Relaxed structures: P6/mmm CoSn(10-10) on Pnna GeAsSe(001)

5 cells of CoSn(10-10) on 2 of GeAsSe(001), with [1-210] along [100]; the film is strained by −2.4% and −2.7% in the plane and +2.1% along its normal. The learned potential PET-MAD placed the film on the substrate, for up to three pairs of terminations. DFT then relaxed up to 6 Å on each side of the interface, with the rest of the substrate held and the rest of the film rigid, and the same atoms of each slab alone.

The interface (32 As, 45 Co, 32 Ge, 32 Se and 45 Sn atoms), relaxed in r2SCAN+rVV10:
186
Lattice="5.0911 0 0 0 20.3777 0 0 0 50.4" pbc="T T F"
Se 2.9 8.609 7.349
Se 2.9 18.798 7.349
Se 4.739 1.583 7.351
Se 4.739 11.772 7.351
As 2.148 4.232 7.627
As 0.402 5.965 7.626
As 2.148 14.42 7.627
As 0.402 16.154 7.626
Ge 3.823 0 8.834
Ge 3.823 10.189 8.834
Ge 1.03 2.556 9.026
Ge 1.521 7.64 9.027
Ge 1.03 12.745 9.026
Ge 1.521 17.829 9.027
Ge 3.821 5.096 9.23
Ge 3.821 15.285 9.23
As 2.145 0.879 10.426
As 0.406 9.315 10.431
As 2.145 11.068 10.426
As 0.406 19.503 10.431
Se 4.718 3.491 10.705
Se 2.925 6.698 10.705
Se 4.718 13.68 10.705
Se 2.925 16.887 10.705
Se 2.181 3.502 13.328
Se 0.365 6.687 13.328
Se 2.181 13.691 13.328
Se 0.365 16.875 13.328
As 4.691 0.873 13.563
As 2.945 9.316 13.563
As 4.691 11.062 13.563
As 2.945 19.505 13.563
Ge 1.273 5.094 14.814
Ge 1.273 15.283 14.814
Ge 3.595 2.547 14.99
Ge 4.041 7.642 14.99
Ge 3.595 12.736 14.99
Ge 4.041 17.831 14.99
Ge 1.273 0 15.165
Ge 1.273 10.189 15.165
As 4.691 4.222 16.416
As 2.945 5.967 16.416
As 4.691 14.411 16.416
As 2.945 16.156 16.416
Se 2.181 1.592 16.651
Se 0.365 8.597 16.651
Se 2.181 11.781 16.651
Se 0.365 18.785 16.651
Se 4.726 1.592 19.25
Se 2.91 8.597 19.25
Se 4.726 11.781 19.25
Se 2.91 18.785 19.25
As 2.146 4.222 19.485
As 0.4 5.967 19.485
As 2.146 14.411 19.485
As 0.4 16.156 19.485
Ge 3.818 0 20.736
Ge 3.818 10.189 20.736
Ge 1.05 2.547 20.911
Ge 1.496 7.642 20.911
Ge 1.05 12.736 20.911
Ge 1.496 17.831 20.911
Ge 3.818 5.094 21.087
Ge 3.818 15.283 21.087
As 2.146 0.873 22.338
As 0.4 9.316 22.338
As 2.146 11.062 22.338
As 0.4 19.505 22.338
Se 4.726 3.502 22.573
Se 2.91 6.687 22.573
Se 4.726 13.691 22.573
Se 2.91 16.875 22.573
Se 2.223 13.738 25.029
As 4.71 11.095 25.08
As 2.964 9.348 25.15
Se 0.261 16.821 25.209
Se 0.315 6.577 25.288
As 4.717 0.892 25.511
As 2.969 19.561 25.609
Se 2.159 3.43 25.8
Ge 3.714 12.731 26.577
Ge 1.308 15.238 26.609
Ge 3.966 7.79 26.748
Ge 1.309 10.322 26.693
Ge 1.181 5.211 27.034
Ge 4.043 17.791 26.965
Ge 1.302 0.131 27.175
Ge 3.869 2.528 27.254
As 4.798 14.231 28.142
Se 0.256 8.956 28.295
Se 2.149 11.971 28.285
As 2.998 15.909 28.323
As 2.806 6.432 28.48
Se 0.71 18.512 28.46
As 4.501 4.61 28.655
Se 2.581 1.328 29.088
Co 2.528 11.521 30.497
Co 2.628 7.224 30.577
Co 2.646 15.74 30.556
Co 2.524 3.043 30.68
Co 2.627 20.006 30.69
Sn 0.079 7.22 30.805
Sn 5.069 11.488 30.751
Sn 0.115 15.725 30.799
Sn 0.059 20.043 30.841
Sn 0.009 2.963 30.871
Sn 2.586 9.426 31.813
Sn 2.592 13.577 31.84
Sn 2.619 17.757 31.899
Sn 2.576 5.253 31.969
Sn 2.587 1.321 32.426
Co 1.361 11.499 32.926
Co 3.78 11.499 32.941
Co 1.391 7.418 32.967
Co 3.801 7.411 32.961
Co 1.42 15.596 32.97
Co 3.824 15.59 32.95
Co 1.342 19.626 33.042
Co 3.862 19.632 33.048
Co 1.316 3.369 33.067
Co 3.841 3.372 33.063
Sn 0.039 9.46 33.645
Sn 0.05 13.544 33.649
Sn 0.04 5.417 33.719
Sn 0.061 17.59 33.701
Sn 0.044 1.306 33.846
Co 0.051 7.449 35.232
Co 0.036 11.501 35.205
Co 0.062 15.559 35.227
Co 0.039 3.382 35.28
Sn 2.586 3.397 35.317
Sn 2.596 7.444 35.27
Sn 2.581 11.501 35.25
Sn 2.609 15.569 35.269
Co 0.054 19.614 35.276
Sn 2.598 19.601 35.304
Sn 0.05 1.312 36.765
Sn 0.05 5.388 36.765
Sn 0.05 9.463 36.765
Sn 0.05 13.539 36.765
Sn 0.05 17.615 36.765
Co 1.321 3.351 37.559
Co 3.865 3.352 37.558
Co 1.321 7.427 37.559
Co 3.865 7.427 37.558
Co 1.321 11.502 37.559
Co 3.865 11.503 37.558
Co 1.321 15.578 37.559
Co 3.865 15.578 37.558
Co 1.321 19.653 37.559
Co 3.865 19.654 37.558
Sn 2.596 1.313 38.382
Sn 2.596 5.389 38.382
Sn 2.596 9.464 38.382
Sn 2.596 13.54 38.382
Sn 2.596 17.615 38.382
Sn 0.045 3.343 39.801
Sn 0.045 7.419 39.801
Sn 0.045 11.494 39.801
Sn 0.045 15.57 39.801
Sn 0.045 19.645 39.801
Co 2.59 3.352 39.885
Co 2.59 7.427 39.885
Co 2.59 11.503 39.885
Co 2.59 15.578 39.885
Co 2.59 19.654 39.885
Sn 2.592 1.312 41.499
Sn 2.592 5.388 41.499
Sn 2.592 9.463 41.499
Sn 2.592 13.539 41.499
Sn 2.592 17.614 41.499
Co 3.947 3.348 42.034
Co 1.234 3.35 42.034
Co 1.234 7.426 42.034
Co 3.947 7.424 42.034
Co 1.234 11.501 42.034
Co 3.947 11.499 42.034
Co 1.234 15.577 42.034
Co 3.947 15.575 42.034
Co 1.234 19.652 42.034
Co 3.947 19.65 42.034
Sn 0.048 1.313 43.066
Sn 0.048 5.389 43.066
Sn 0.048 9.464 43.066
Sn 0.048 13.54 43.066
Sn 0.048 17.616 43.066

The strained slab of P6/mmm CoSn(10-10) alone (45 Co and 45 Sn atoms), relaxed in r2SCAN+rVV10:
90
Lattice="5.0911 0 0 0 20.3777 0 0 0 25.6" pbc="T T F"
Sn 0.05 3.357 6.634
Co 2.595 3.36 6.608
Sn 0.05 7.431 6.634
Co 2.595 7.434 6.608
Sn 0.05 11.508 6.634
Co 2.595 11.51 6.608
Sn 0.05 15.584 6.634
Co 2.595 15.586 6.607
Sn 0.05 19.658 6.634
Co 2.595 19.66 6.608
Sn 2.595 1.321 7.912
Sn 2.595 5.397 7.915
Sn 2.595 9.472 7.913
Sn 2.595 13.548 7.913
Sn 2.595 17.623 7.915
Co 1.355 3.359 8.909
Co 3.837 3.359 8.909
Co 1.355 7.434 8.909
Co 3.837 7.434 8.909
Co 1.355 11.51 8.909
Co 3.837 11.51 8.909
Co 1.355 15.585 8.91
Co 3.837 15.585 8.909
Co 1.355 19.661 8.909
Co 3.837 19.661 8.909
Sn 0.05 1.321 9.624
Sn 0.05 5.397 9.625
Sn 0.05 9.473 9.625
Sn 0.05 13.548 9.625
Sn 0.05 17.624 9.625
Co 0.05 3.36 11.172
Sn 2.596 3.361 11.188
Co 0.05 7.435 11.172
Sn 2.596 7.437 11.188
Co 0.05 11.511 11.172
Sn 2.596 11.512 11.188
Co 0.05 15.586 11.172
Sn 2.596 15.587 11.188
Co 0.05 19.662 11.172
Sn 2.596 19.663 11.188
Sn 0.053 1.323 12.681
Sn 0.053 5.398 12.681
Sn 0.053 9.474 12.681
Sn 0.053 13.549 12.681
Sn 0.053 17.625 12.681
Co 1.324 3.361 13.476
Co 3.868 3.362 13.474
Co 1.324 7.437 13.476
Co 3.868 7.438 13.474
Co 1.324 11.512 13.476
Co 3.868 11.513 13.474
Co 1.324 15.588 13.476
Co 3.868 15.589 13.474
Co 1.324 19.664 13.476
Co 3.868 19.664 13.474
Sn 2.599 1.324 14.298
Sn 2.599 5.399 14.298
Sn 2.599 9.475 14.298
Sn 2.599 13.55 14.298
Sn 2.599 17.626 14.298
Sn 0.048 3.354 15.717
Sn 0.048 7.429 15.717
Sn 0.048 11.505 15.717
Sn 0.048 15.58 15.717
Sn 0.048 19.656 15.717
Co 2.593 3.362 15.801
Co 2.593 7.437 15.801
Co 2.593 11.513 15.801
Co 2.593 15.588 15.801
Co 2.593 19.664 15.801
Sn 2.595 1.322 17.415
Sn 2.595 5.398 17.415
Sn 2.595 9.473 17.415
Sn 2.595 13.549 17.415
Sn 2.595 17.625 17.415
Co 1.237 3.361 17.951
Co 3.95 3.359 17.95
Co 1.237 7.436 17.951
Co 3.95 7.434 17.95
Co 1.237 11.512 17.951
Co 3.95 11.51 17.95
Co 1.237 15.587 17.951
Co 3.95 15.585 17.95
Co 1.237 19.663 17.951
Co 3.95 19.661 17.95
Sn 0.051 1.324 18.982
Sn 0.051 5.399 18.982
Sn 0.051 9.475 18.982
Sn 0.051 13.55 18.982
Sn 0.051 17.626 18.982

The interface (32 As, 45 Co, 32 Ge, 32 Se and 45 Sn atoms), relaxed in r2SCAN+rVV10:
186
Lattice="5.0911 0 0 0 20.3777 0 0 0 50.4" pbc="T T F"
Se 4.739 1.583 7.2
Se 2.9 8.609 7.197
Se 4.739 11.772 7.2
Se 2.9 18.798 7.197
As 2.148 4.232 7.476
As 0.402 5.965 7.474
As 2.148 14.42 7.476
As 0.402 16.154 7.474
Ge 3.823 0 8.682
Ge 3.823 10.189 8.682
Ge 1.03 2.556 8.874
Ge 1.521 7.64 8.875
Ge 1.03 12.745 8.874
Ge 1.521 17.829 8.875
Ge 3.821 5.096 9.078
Ge 3.821 15.285 9.078
As 2.145 0.879 10.274
As 0.406 9.315 10.28
As 2.145 11.068 10.274
As 0.406 19.503 10.28
Se 4.718 3.491 10.554
Se 2.925 6.698 10.553
Se 4.718 13.68 10.554
Se 2.925 16.887 10.553
Se 2.181 3.502 13.177
Se 0.365 6.687 13.177
Se 2.181 13.691 13.177
Se 0.365 16.875 13.177
As 4.691 0.873 13.412
As 2.945 9.316 13.412
As 4.691 11.062 13.412
As 2.945 19.505 13.412
Ge 1.273 5.094 14.662
Ge 1.273 15.283 14.662
Ge 3.595 2.547 14.838
Ge 4.041 7.642 14.838
Ge 3.595 12.736 14.838
Ge 4.041 17.831 14.838
Ge 1.273 0 15.014
Ge 1.273 10.189 15.014
As 4.691 4.222 16.264
As 2.945 5.967 16.264
As 4.691 14.411 16.264
As 2.945 16.156 16.264
Se 2.181 1.592 16.499
Se 0.365 8.597 16.499
Se 2.181 11.781 16.499
Se 0.365 18.785 16.499
Se 4.726 1.592 19.098
Se 2.91 8.597 19.098
Se 4.726 11.781 19.098
Se 2.91 18.785 19.098
As 2.146 4.222 19.333
As 0.4 5.967 19.333
As 2.146 14.411 19.333
As 0.4 16.156 19.333
Ge 3.818 0 20.584
Ge 3.818 10.189 20.584
Ge 1.05 2.547 20.76
Ge 1.496 7.642 20.76
Ge 1.05 12.736 20.76
Ge 1.496 17.831 20.76
Ge 3.818 5.094 20.935
Ge 3.818 15.283 20.935
As 2.146 0.873 22.186
As 0.4 9.316 22.186
As 2.146 11.062 22.186
As 0.4 19.505 22.186
Se 4.726 3.502 22.421
Se 2.91 6.687 22.421
Se 4.726 13.691 22.421
Se 2.91 16.875 22.421
Se 0.326 16.843 24.874
Se 2.32 3.659 24.973
As 4.717 0.924 25.145
Se 0.451 6.781 25.127
Se 2.11 13.546 25.116
As 2.98 19.563 25.125
As 2.851 9.312 25.656
As 4.643 10.962 25.671
Ge 1.236 15.298 26.406
Ge 1.403 5.175 26.536
Ge 4.034 17.849 26.521
Ge 3.679 2.606 26.599
Ge 1.3 0.039 26.715
Ge 3.471 12.686 26.883
Ge 4.41 7.897 26.964
Ge 1.133 9.888 27.427
As 4.588 14.555 28.049
As 2.843 16.283 27.992
As 4.889 4.132 28.113
As 3.256 5.957 28.081
Se 2.213 1.627 28.229
Se 0.411 18.764 28.194
Se 2.039 11.876 28.63
Se 1.293 8.384 29.595
Sn 3.724 6.488 30.81
Sn 3.754 10.663 30.82
Sn 3.775 2.474 30.906
Sn 3.811 14.658 30.908
Sn 3.778 18.782 30.87
Co 2.46 8.582 31.545
Co 5.071 8.578 31.47
Co 2.604 0.415 31.898
Co 4.935 0.436 31.898
Co 2.595 4.487 31.927
Co 4.93 4.509 31.922
Co 4.945 12.626 31.918
Co 2.595 12.663 31.924
Co 2.612 16.726 31.866
Co 4.934 16.734 31.887
Sn 1.222 2.463 32.407
Sn 1.208 6.53 32.435
Sn 1.224 10.611 32.442
Sn 1.227 14.692 32.394
Sn 1.221 18.761 32.392
Co 1.222 0.422 33.997
Co 1.22 4.485 34.021
Co 1.199 8.568 33.967
Sn 3.756 8.573 33.965
Co 1.222 12.664 34.019
Co 1.224 16.723 33.99
Sn 3.767 0.422 34.145
Sn 3.767 12.631 34.148
Sn 3.766 16.724 34.134
Sn 3.766 4.514 34.156
Sn 1.221 2.457 35.522
Sn 1.221 6.541 35.519
Sn 1.221 10.605 35.516
Sn 1.221 14.69 35.519
Sn 1.221 18.761 35.51
Co 2.492 0.422 36.349
Co 5.037 0.423 36.347
Co 2.492 4.498 36.349
Co 5.037 4.498 36.347
Co 2.492 8.573 36.349
Co 5.037 8.574 36.347
Co 2.492 12.649 36.349
Co 5.037 12.65 36.347
Co 2.492 16.725 36.349
Co 5.037 16.725 36.347
Sn 3.768 2.459 37.143
Sn 3.768 6.535 37.143
Sn 3.768 10.61 37.143
Sn 3.768 14.686 37.143
Sn 3.768 18.761 37.143
Sn 1.218 0.412 38.633
Co 3.763 0.422 38.645
Sn 1.218 4.487 38.633
Co 3.763 4.497 38.645
Sn 1.218 8.563 38.633
Co 3.763 8.573 38.645
Sn 1.218 12.639 38.633
Co 3.763 12.648 38.645
Sn 1.218 16.714 38.633
Co 3.763 16.724 38.645
Sn 3.764 2.459 40.184
Sn 3.764 6.535 40.184
Sn 3.764 10.61 40.184
Sn 3.764 14.685 40.184
Sn 3.764 18.761 40.184
Co 2.461 0.422 40.916
Co 5.063 0.42 40.915
Co 2.461 4.498 40.916
Co 5.063 4.496 40.915
Co 2.461 8.573 40.916
Co 5.063 8.572 40.915
Co 2.461 12.649 40.916
Co 5.063 12.647 40.915
Co 2.461 16.724 40.916
Co 5.063 16.723 40.915
Sn 1.218 2.458 41.877
Sn 1.218 6.533 41.877
Sn 1.218 10.609 41.877
Sn 1.218 14.684 41.877
Sn 1.218 18.76 41.877
Co 1.218 0.421 43.203
Sn 3.764 0.409 43.2
Co 1.218 4.497 43.203
Sn 3.764 4.484 43.2
Co 1.218 8.572 43.203
Sn 3.764 8.56 43.2
Co 1.218 12.648 43.203
Sn 3.764 12.635 43.2
Co 1.218 16.723 43.203
Sn 3.764 16.711 43.2

The strained slab of P6/mmm CoSn(10-10) alone (45 Co and 45 Sn atoms), relaxed in r2SCAN+rVV10:
90
Lattice="5.0911 0 0 0 20.3777 0 0 0 25.6" pbc="T T F"
Sn 3.754 2.459 6.635
Sn 3.754 6.535 6.635
Sn 3.754 10.61 6.635
Sn 3.754 14.686 6.635
Sn 3.754 18.761 6.635
Co 2.59 0.421 7.672
Co 4.918 0.421 7.672
Co 2.59 4.497 7.672
Co 4.918 4.497 7.672
Co 2.59 8.572 7.672
Co 4.918 8.572 7.672
Co 2.59 12.648 7.672
Co 4.918 12.648 7.672
Co 2.59 16.723 7.672
Co 4.918 16.723 7.672
Sn 1.208 2.459 8.162
Sn 1.208 6.535 8.162
Sn 1.208 10.61 8.162
Sn 1.208 14.686 8.162
Sn 1.208 18.761 8.162
Co 1.209 0.421 9.767
Co 1.209 4.497 9.767
Co 1.209 8.572 9.767
Co 1.209 12.648 9.767
Co 1.209 16.723 9.767
Sn 3.755 0.422 9.919
Sn 3.755 4.497 9.919
Sn 3.755 8.573 9.919
Sn 3.755 12.648 9.919
Sn 3.755 16.724 9.919
Sn 1.21 2.459 11.287
Sn 1.21 6.535 11.287
Sn 1.21 10.61 11.287
Sn 1.21 14.686 11.287
Sn 1.21 18.761 11.287
Co 2.482 0.422 12.128
Co 5.027 0.422 12.127
Co 2.482 4.497 12.128
Co 5.027 4.498 12.127
Co 2.482 8.573 12.128
Co 5.027 8.573 12.127
Co 2.482 12.648 12.128
Co 5.027 12.649 12.127
Co 2.482 16.724 12.128
Co 5.027 16.724 12.127
Sn 3.758 2.458 12.922
Sn 3.758 6.534 12.922
Sn 3.758 10.61 12.922
Sn 3.758 14.685 12.922
Sn 3.758 18.761 12.922
Sn 1.208 0.411 14.413
Co 3.753 0.421 14.424
Sn 1.208 4.487 14.413
Co 3.753 4.497 14.424
Sn 1.208 8.562 14.413
Co 3.753 8.572 14.424
Sn 1.208 12.638 14.413
Co 3.753 12.648 14.424
Sn 1.208 16.713 14.413
Co 3.753 16.723 14.424
Sn 3.754 2.458 15.964
Sn 3.754 6.534 15.964
Sn 3.754 10.609 15.964
Sn 3.754 14.685 15.964
Sn 3.754 18.76 15.964
Co 2.451 0.421 16.695
Co 5.053 0.42 16.694
Co 2.451 4.497 16.695
Co 5.053 4.495 16.694
Co 2.451 8.572 16.695
Co 5.053 8.571 16.694
Co 2.451 12.648 16.695
Co 5.053 12.646 16.694
Co 2.451 16.723 16.695
Co 5.053 16.722 16.694
Sn 1.208 2.457 17.656
Sn 1.208 6.532 17.656
Sn 1.208 10.608 17.656
Sn 1.208 14.683 17.656
Sn 1.208 18.759 17.656
Co 1.208 0.42 18.982
Sn 3.754 0.408 18.98
Co 1.208 4.496 18.982
Sn 3.754 4.484 18.98
Co 1.208 8.572 18.982
Sn 3.754 8.559 18.98
Co 1.208 12.647 18.982
Sn 3.754 12.635 18.98
Co 1.208 16.723 18.982
Sn 3.754 16.71 18.98
